Relaxed surfaces of SbK2Cs (P-3m1)

Miller indices refer to the conventional cell with roughly a = 6.0 Å, c = 10.9 Å. A slab's termination, or an adsorbate's site, needn't be the most stable one. Unless it was free, the lattice is the bulk crystal's, which may come from another functional.

A (0001) slab (2 Cs, 4 K and 2 Sb atoms), relaxed in r2SCAN+rVV10:
8
Lattice="5.9844 0 0 -2.9922 5.1827 0 0 0 25.5025" pbc="T T F"
Cs 0 3.455 7.996
Sb 2.992 1.728 10.079
K 0 0 10.215
K 0 3.455 11.842
K 2.992 1.728 13.66
K 0 0 15.288
Sb 0 3.455 15.423
Cs 2.992 1.728 17.506

A (10-10) slab (6 Cs, 12 K and 6 Sb atoms), relaxed in r2SCAN+rVV10:
24
Lattice="5.9844 0 0 0 11.0633 0 0 0 31.928" pbc="T T F"
K 0 2.356 8.04
Cs 2.992 6.448 9.324
K 2.992 10.224 9.783
Sb 2.992 2.637 9.872
Sb 0 8.471 11.279
Cs 0 4.612 11.544
K 0 0.911 11.588
K 2.992 8.504 13.144
K 2.992 2.502 13.387
Cs 0 6.496 14.981
K 0 10.168 15.057
Sb 0 2.603 15.206
Sb 2.992 8.46 16.722
K 2.992 0.896 16.871
Cs 2.992 4.567 16.947
K 0 8.561 18.541
K 0 2.56 18.784
K 2.992 10.152 20.34
Cs 2.992 6.451 20.384
Sb 2.992 2.592 20.649
K 0 0.839 22.145
Sb 0 8.426 22.056
Cs 0 4.616 22.604
K 2.992 8.707 23.888

A (01-13) slab (8 Cs, 16 K and 8 Sb atoms), relaxed in r2SCAN+rVV10 with the first 8 atoms held:
32
Lattice="5.9844 0 0 -2.9922 19.0824 0 0 0 29.3119" pbc="T T F"
K 0 9.839 14.199
Sb 0 1.315 14.261
K 2.992 7.554 14.432
Cs 0 13.905 14.445
K 0 5.114 14.88
Cs 0 17.846 14.867
K 2.992 2.829 15.112
Sb 2.992 11.354 15.051
K 0 1.971 7.338
Cs 0 5.767 8.365
K 0 18.148 8.591
Sb 2.992 2.816 8.877
Cs 2.992 13.896 11.062
K 0 3.105 11.209
K 2.992 5.433 11.242
Cs 2.992 9.617 11.291
Sb 0 16.187 11.302
K 2.992 0.849 11.912
Sb 0 7.101 11.969
K 2.992 17.645 12.073
K 2.992 14.106 17.239
Sb 2.992 5.567 17.343
K 0 11.82 17.399
Cs 0 3.052 18.02
Sb 0 15.564 18.01
K 0 7.235 18.07
K 2.992 9.563 18.103
Cs 2.992 17.855 18.25
Sb 0 9.852 20.435
K 0 13.602 20.721
Cs 2.992 6.902 20.947
K 2.992 10.697 21.974

A (01-11) slab (6 Cs, 12 K and 6 Sb atoms), relaxed in r2SCAN+rVV10:
24
Lattice="5.9844 0 0 -2.9922 12.2171 0 0 0 29.6502" pbc="T T F"
K 0 2.115 8.326
Cs 0 9.449 8.28
K 2.992 5.15 8.579
Sb 2.992 11.319 9.782
Sb 0 5.231 10.279
K 2.992 0.136 11.087
Cs 2.992 7.889 11.208
K 0 2.165 12.181
K 2.992 4.474 12.715
K 0 6.629 13.577
Cs 2.992 11.038 13.674
Sb 2.992 1.407 14.436
Sb 2.992 7.387 15.214
Cs 0 9.973 15.976
K 0 2.166 16.073
K 2.992 4.32 16.935
K 0 6.629 17.469
Cs 2.992 0.905 18.442
K 2.992 8.658 18.564
Sb 0 3.563 19.371
Sb 0 9.692 19.869
K 2.992 3.645 21.072
K 0 6.68 21.324
Cs 2.992 11.563 21.37

A (0001) slab (4 Cs, 8 K and 4 Sb atoms), relaxed in r2SCAN+rVV10 with the first 10 atoms held:
16
Lattice="5.9844 0 0 -2.9922 5.1827 0 0 0 36.5658" pbc="T T F"
K 0 3.455 11.861
K 2.992 1.728 13.641
K 0 0 15.155
Sb 0 3.455 15.339
Cs 2.992 1.728 17.312
Cs 0 3.455 19.253
Sb 2.992 1.728 21.227
K 0 0 21.41
K 0 3.455 22.925
K 2.992 1.728 24.704
Cs 0 3.455 7.996
Sb 2.992 1.728 10.079
K 0 0 10.215
K 0 0 26.351
Sb 0 3.455 26.486
Cs 2.992 1.728 28.569
